Relaxed structures from a DFT study of the Σ29 (520)[001] symmetric tilt grain boundary in CsCl-type RuAl

They can include metastable forms and reference structures, such as a clean host or a free molecule. Learned potentials proposed many of the starting structures, and made any amorphous part.

The cleaved cell (98 Al and 98 Ru atoms, net moment 4.4 μB), relaxed in r2SCAN:
196
Lattice="5.9661 0 0 2.983 16.0641 0 0 0 40.7261" pbc="T T F"
Ru 5.966 13.084 6.482
Al 2.983 13.224 6.484
Al 5.966 6.449 7.221
Al 2.983 6.459 7.234
Ru 4.403 11.358 7.375
Ru 7.529 11.358 7.375
Al 2.983 15.921 7.796
Al 5.966 15.919 7.768
Ru 1.495 4.621 7.903
Ru 4.471 4.621 7.903
Al 2.983 9.35 8.205
Al 5.966 9.435 8.207
Ru 4.473 14.039 8.348
Ru 7.459 14.039 8.348
Al 2.983 2.762 8.773
Al 5.966 2.765 8.771
Ru 1.479 7.469 8.924
Ru 4.487 7.469 8.924
Al 5.966 12.137 9.327
Al 2.983 12.155 9.367
Ru 1.491 0.835 9.456
Ru 4.475 0.835 9.456
Al 2.983 5.511 9.837
Al 5.966 5.498 9.838
Ru 4.472 10.217 10.109
Ru 7.46 10.217 10.109
Al 2.983 14.942 10.382
Al 5.966 14.936 10.356
Ru 1.493 3.579 10.68
Ru 4.473 3.579 10.68
Al 2.983 8.277 10.913
Al 5.966 8.28 10.913
Ru 4.48 13.028 11.219
Ru 7.452 13.028 11.219
Al 2.983 1.649 11.473
Al 5.966 1.65 11.474
Ru 1.491 6.36 11.757
Ru 4.475 6.36 11.757
Al 2.983 11.083 12.037
Al 5.966 11.083 12.034
Ru 4.476 15.774 12.283
Ru 7.456 15.774 12.283
Al 2.983 4.42 12.588
Al 5.966 4.418 12.588
Ru 4.48 9.141 12.855
Ru 7.452 9.141 12.855
Al 2.983 13.863 13.175
Al 5.966 13.868 13.178
Ru 1.491 2.48 13.43
Ru 4.474 2.48 13.43
Al 2.983 7.186 13.678
Al 5.966 7.177 13.679
Ru 4.478 11.914 13.973
Ru 7.454 11.914 13.973
Al 2.983 0.522 14.195
Al 5.966 0.522 14.2
Ru 1.492 5.226 14.523
Ru 4.474 5.226 14.523
Al 2.983 9.983 14.804
Al 5.966 9.985 14.809
Ru 4.474 14.699 15.129
Ru 7.458 14.699 15.129
Al 2.983 3.315 15.399
Al 5.966 3.318 15.4
Ru 1.49 8.019 15.598
Ru 4.475 8.019 15.598
Al 2.983 12.77 15.916
Al 5.966 12.772 15.922
Ru 1.497 1.323 16.145
Ru 4.468 1.323 16.145
Al 2.983 6.04 16.398
Al 5.966 6.034 16.403
Ru 4.473 10.859 16.756
Ru 7.459 10.859 16.756
Al 2.983 15.539 17.144
Al 5.966 15.535 17.143
Ru 1.499 4.13 17.433
Ru 4.466 4.13 17.433
Al 2.983 8.942 17.453
Al 5.966 8.941 17.455
Al 2.983 2.099 17.944
Al 5.966 2.111 17.895
Ru 4.472 13.623 17.885
Ru 7.459 13.623 17.885
Ru 1.494 7.043 18.306
Ru 4.472 7.043 18.306
Al 2.983 11.702 18.7
Al 5.966 11.702 18.698
Al 5.966 5.246 19.148
Al 2.983 5.233 19.153
Ru 1.475 0.463 19.346
Ru 4.491 0.463 19.346
Ru 4.477 9.651 19.453
Ru 7.455 9.651 19.453
Al 2.983 14.318 19.743
Al 5.966 14.328 19.73
Ru 2.983 2.852 20.24
Ru 2.983 7.729 20.287
Ru 5.966 7.726 20.295
Al 5.966 2.774 20.388
Ru 4.476 12.452 20.768
Ru 7.456 12.452 20.768
Ru 1.487 4.827 21.147
Ru 4.479 4.827 21.147
Al 2.983 10.398 21.285
Al 5.966 10.392 21.289
Al 2.983 0.241 21.454
Al 5.966 0.221 21.5
Ru 1.508 2.06 22.218
Ru 4.458 2.06 22.218
Al 2.983 6.586 22.35
Al 5.966 6.608 22.37
Al 2.983 13.309 22.595
Al 5.966 13.305 22.597
Ru 4.471 8.735 22.679
Ru 7.461 8.735 22.679
Al 2.983 3.931 23.152
Al 5.966 3.925 23.152
Ru 4.478 15.233 23.251
Ru 7.454 15.233 23.251
Al 2.983 10.455 23.91
Al 5.966 10.452 23.909
Ru 1.492 5.802 24.103
Ru 4.474 5.802 24.103
Al 2.983 1.1 24.183
Al 5.966 1.088 24.203
Ru 4.474 12.428 24.415
Ru 7.458 12.428 24.415
Al 2.983 7.794 24.804
Al 5.966 7.794 24.809
Ru 1.491 3.019 25.044
Ru 4.474 3.019 25.044
Al 2.983 14.383 25.247
Al 5.966 14.38 25.249
Ru 4.474 9.649 25.698
Ru 7.457 9.649 25.698
Al 2.983 4.911 25.999
Al 5.966 4.909 25.994
Ru 1.495 0.242 26.108
Ru 4.471 0.242 26.108
Al 2.983 11.629 26.432
Al 5.966 11.629 26.432
Ru 1.491 6.886 26.755
Ru 4.475 6.886 26.755
Al 2.983 2.171 26.978
Al 5.966 2.168 26.978
Ru 4.474 13.547 27.226
Ru 7.458 13.547 27.226
Al 2.983 8.812 27.61
Al 5.966 8.811 27.612
Ru 1.489 4.088 27.895
Ru 4.476 4.088 27.895
Al 2.983 15.483 28.048
Al 5.966 15.48 28.052
Ru 4.474 10.781 28.382
Ru 7.457 10.781 28.382
Al 2.983 6.056 28.684
Al 5.966 6.059 28.686
Ru 1.492 1.336 28.918
Ru 4.474 1.336 28.918
Al 2.983 12.703 29.204
Al 5.966 12.703 29.203
Ru 1.493 8.008 29.536
Ru 4.473 8.008 29.536
Al 2.983 3.23 29.825
Al 5.966 3.229 29.826
Ru 4.474 14.634 29.974
Ru 7.458 14.634 29.974
Al 2.983 9.972 30.283
Al 5.966 9.971 30.285
Ru 1.491 5.173 30.612
Ru 4.475 5.173 30.612
Al 2.983 0.491 30.853
Al 5.966 0.492 30.853
Ru 4.475 11.882 31.255
Ru 7.457 11.882 31.255
Al 2.983 7.084 31.373
Al 5.966 7.086 31.367
Ru 1.492 2.451 31.804
Ru 4.474 2.451 31.804
Al 2.983 13.818 31.888
Al 5.966 13.819 31.887
Ru 4.472 9.001 32.308
Ru 7.46 9.001 32.308
Al 2.983 4.405 32.533
Al 5.966 4.4 32.539
Ru 4.474 15.657 32.776
Ru 7.458 15.657 32.776
Al 2.983 10.889 32.948
Al 5.966 10.886 32.953
Ru 1.484 6.45 33.349
Ru 4.481 6.45 33.349
Al 2.983 1.412 33.483
Al 5.966 1.413 33.483
Ru 2.983 8.288 34.243
Ru 5.966 8.298 34.244

The cleaved cell (98 Al and 98 Ru atoms, net moment 5.1 μB), relaxed in r2SCAN:
196
Lattice="5.9661 0 0 2.983 16.0641 0 0 0 40.7261" pbc="T T F"
Al 2.99 15.862 6.668
Al 5.973 15.862 6.668
Al 2.99 9.266 7.24
Al 5.973 9.265 7.242
Ru 4.482 14.042 7.36
Ru 7.464 14.042 7.36
Al 2.99 2.673 7.802
Al 5.973 2.673 7.802
Ru 1.5 7.436 7.921
Ru 4.48 7.436 7.922
Al 2.99 12.205 8.26
Al 5.973 12.205 8.261
Ru 1.498 0.815 8.373
Ru 4.482 0.815 8.373
Al 2.99 5.583 8.793
Al 5.973 5.583 8.792
Ru 4.481 10.284 8.934
Ru 7.465 10.284 8.934
Al 2.99 14.924 9.291
Al 5.973 14.925 9.292
Ru 1.499 3.659 9.472
Ru 4.481 3.659 9.472
Al 2.99 8.322 9.858
Al 5.973 8.323 9.858
Ru 4.481 13.026 10.167
Ru 7.465 13.026 10.167
Al 2.99 1.686 10.379
Al 5.973 1.687 10.379
Ru 1.498 6.395 10.705
Ru 4.482 6.395 10.704
Al 2.99 11.085 10.931
Al 5.973 11.084 10.93
Ru 4.48 15.812 11.193
Ru 7.466 15.812 11.193
Al 2.99 4.441 11.476
Al 5.973 4.44 11.475
Ru 4.481 9.178 11.779
Ru 7.465 9.178 11.779
Al 2.99 13.908 12.086
Al 5.973 13.909 12.084
Ru 1.498 2.514 12.322
Ru 4.482 2.514 12.323
Al 2.99 7.227 12.608
Al 5.973 7.228 12.608
Ru 4.482 11.95 12.873
Ru 7.464 11.95 12.873
Al 2.99 0.558 13.103
Al 5.973 0.56 13.112
Ru 1.499 5.258 13.423
Ru 4.481 5.258 13.425
Al 2.99 10.024 13.722
Al 5.973 10.024 13.722
Ru 4.482 14.729 14.035
Ru 7.464 14.729 14.035
Al 2.99 3.352 14.294
Al 5.973 3.353 14.296
Ru 1.498 8.062 14.52
Ru 4.482 8.062 14.521
Al 2.99 12.798 14.821
Al 5.973 12.797 14.823
Ru 1.504 1.366 15.046
Ru 4.476 1.366 15.046
Al 2.987 6.074 15.307
Al 5.976 6.069 15.311
Ru 4.481 10.893 15.672
Ru 7.465 10.894 15.671
Al 2.991 15.58 16.042
Al 5.973 15.576 16.043
Ru 1.506 4.165 16.339
Ru 4.474 4.167 16.337
Al 2.987 8.98 16.38
Al 5.976 8.978 16.382
Al 2.991 2.137 16.846
Al 5.972 2.15 16.799
Ru 4.48 13.657 16.784
Ru 7.467 13.658 16.784
Ru 1.502 7.073 17.225
Ru 4.478 7.072 17.214
Al 2.988 11.734 17.608
Al 5.976 11.735 17.606
Al 2.99 5.26 18.061
Al 5.972 5.275 18.057
Ru 1.481 0.495 18.239
Ru 4.5 0.494 18.24
Ru 4.483 9.69 18.381
Ru 7.463 9.684 18.386
Al 2.99 14.354 18.64
Al 5.974 14.365 18.626
Ru 2.991 2.877 19.146
Ru 3.006 7.76 19.2
Ru 5.957 7.756 19.209
Al 5.973 2.8 19.301
Ru 4.484 12.493 19.667
Ru 7.463 12.494 19.67
Ru 1.495 4.85 20.055
Ru 4.484 4.852 20.055
Al 2.989 10.446 20.21
Al 5.974 10.438 20.212
Al 5.974 0.249 20.402
Al 2.989 0.269 20.353
Ru 1.517 2.085 21.129
Ru 4.463 2.084 21.129
Al 2.989 6.608 21.26
Al 5.973 6.628 21.279
Al 2.992 13.331 21.497
Al 5.972 13.327 21.499
Ru 4.478 8.757 21.579
Ru 7.468 8.757 21.587
Al 5.972 3.947 22.06
Al 2.991 3.955 22.062
Ru 4.485 15.253 22.144
Ru 7.461 15.253 22.142
Al 2.989 10.468 22.828
Al 5.973 10.464 22.828
Ru 1.498 5.823 23.012
Ru 4.481 5.823 23.013
Al 2.99 1.116 23.093
Al 5.973 1.106 23.11
Ru 4.482 12.448 23.318
Ru 7.464 12.448 23.316
Al 2.99 7.808 23.719
Al 5.973 7.809 23.724
Ru 1.499 3.038 23.952
Ru 4.481 3.039 23.955
Al 2.985 14.41 24.141
Al 5.978 14.406 24.145
Ru 4.481 9.661 24.612
Ru 7.465 9.663 24.616
Al 2.987 4.932 24.908
Al 5.975 4.93 24.905
Ru 1.501 0.256 25.019
Ru 4.478 0.261 25.02
Al 2.994 11.656 25.331
Al 5.971 11.655 25.333
Ru 1.498 6.903 25.673
Ru 4.482 6.903 25.673
Al 2.986 2.18 25.891
Al 5.976 2.181 25.88
Ru 4.481 13.585 26.112
Ru 7.466 13.574 26.122
Al 2.995 8.815 26.533
Al 5.969 8.814 26.534
Ru 1.498 4.105 26.808
Ru 4.481 4.102 26.796
Al 2.987 15.494 26.976
Al 5.975 15.498 26.978
Ru 4.482 10.79 27.275
Ru 7.467 10.796 27.269
Al 2.995 6.068 27.602
Al 5.968 6.071 27.603
Ru 1.485 1.356 27.841
Ru 4.493 1.354 27.834
Al 3.019 12.747 28.059
Al 5.941 12.747 28.058
Ru 1.501 8.015 28.456
Ru 4.48 8.019 28.483
Al 2.999 3.276 28.727
Al 5.963 3.28 28.726
Ru 7.462 14.637 28.934
Ru 4.481 14.668 28.93
Al 2.981 9.97 29.192
Al 5.983 9.966 29.188
Ru 1.498 5.23 29.542
Ru 4.482 5.236 29.56
Al 2.995 0.521 29.744
Al 5.957 0.484 29.833
Ru 7.464 11.902 29.986
Ru 4.478 11.873 30.051
Al 2.976 7.158 30.341
Al 5.993 7.166 30.344
Ru 1.493 2.41 30.614
Ru 4.488 2.426 30.631
Al 2.998 13.821 30.836
Al 5.978 13.792 30.871
Ru 4.475 9.136 31.229
Ru 7.48 9.091 31.269
Al 2.96 4.341 31.432
Al 6.005 4.347 31.427
Ru 4.571 15.718 31.768
Ru 7.382 15.741 31.792
Al 6.077 11.097 31.887
Al 2.895 11.174 31.921
Ru 4.486 6.325 32.278
Ru 1.505 6.425 32.341
Al 5.983 1.575 32.541
Al 2.98 1.664 32.576
Ru 4.522 12.876 32.798
Ru 3.146 8.342 33.168
Ru 5.82 8.353 33.171
Ru 1.482 3.559 33.38
Ru 4.501 3.569 33.35
Al 2.97 14.713 33.354
Ru 4.493 10.515 33.753
Ru 7.484 10.074 33.852
Al 2.989 5.406 34.052
Al 5.98 5.435 34.058
